Relaxed surfaces of InSnSe3 (P-31m)

Miller indices refer to the conventional cell with roughly a = 6.8 Å, c = 6.9 Å. A slab's termination, or an adsorbate's site, needn't be the most stable one. Unless it was free, the lattice is the bulk crystal's, which may come from another functional.

A (0001) slab (4 In, 12 Se and 4 Sn atoms), relaxed in r2SCAN+rVV10:
20
Lattice="6.791 0 0 -3.3955 5.8812 0 0 0 24.9077" pbc="T T F"
Se 4.278 0 7.171
Se 1.256 2.176 7.171
Se -2.139 3.705 7.171
Sn 0 0 7.618
In 3.396 1.96 8.975
In 0 3.921 8.975
Sn 0 0 10.31
Se 2.504 0 10.778
Se -1.252 2.169 10.778
Se 2.143 3.712 10.778
Se 4.287 0 14.129
Se 1.252 2.169 14.129
Se -2.143 3.712 14.129
Sn 0 0 14.597
In 3.396 1.96 15.933
In 0 3.921 15.933
Sn 0 0 17.29
Se 2.513 0 17.736
Se -1.256 2.176 17.736
Se 2.139 3.705 17.736

A (10-13) slab (10 In, 30 Se and 10 Sn atoms), relaxed in r2SCAN+rVV10:
50
Lattice="6.791 0 0 3.3955 18.9656 0 0 0 27.921" pbc="T T F"
Se 8.329 17.538 7.26
Se 4.46 15.285 7.864
Sn 6.94 15.699 8.354
Se 8.096 13.44 8.804
In 3.381 17.418 9.118
Se 4.669 11.913 9.334
Se 7.679 9.934 10.138
In 3.391 14.137 10.404
Se 5.22 18.772 10.407
Sn 3.4 10.068 10.563
Sn 6.614 16.681 10.839
Se 4.656 7.884 10.937
In 6.78 12.429 11.092
Se 1.257 6.475 11.494
Se 9.09 16.707 11.483
Se 5.461 14.736 12.069
Se 4.282 4.441 12.276
In 6.786 8.765 12.533
Sn 6.792 4.614 12.706
Se 8.907 13.245 12.714
Se 1.26 2.425 13.078
Sn 3.377 11.056 13.072
In 3.394 6.922 13.251
Se 5.886 11.258 13.48
Se 4.657 1.002 13.616
Se 2.134 9.206 14.305
Se 4.301 17.915 14.441
In 3.397 3.286 14.67
Se 5.531 7.783 14.843
Sn 6.81 18.118 14.849
Sn 6.79 5.594 15.215
Se 8.071 15.929 15.206
In 6.796 1.443 15.388
Se 2.509 5.767 15.645
Se 4.725 14.437 15.852
Se 5.534 3.733 16.427
Se 7.888 12.467 16.438
In 3.406 16.745 16.829
Se 2.135 2.324 16.984
Sn 3.572 12.492 17.082
Sn 3.391 0.14 17.358
Se 4.967 10.401 17.514
In 6.796 15.036 17.517
Se 5.903 0.274 17.783
Se 5.517 17.261 18.587
In 6.805 11.756 18.803
Se 8.882 15.733 19.117
Sn 3.247 13.474 19.567
Se 5.726 13.889 20.057
Se 8.648 11.636 20.661
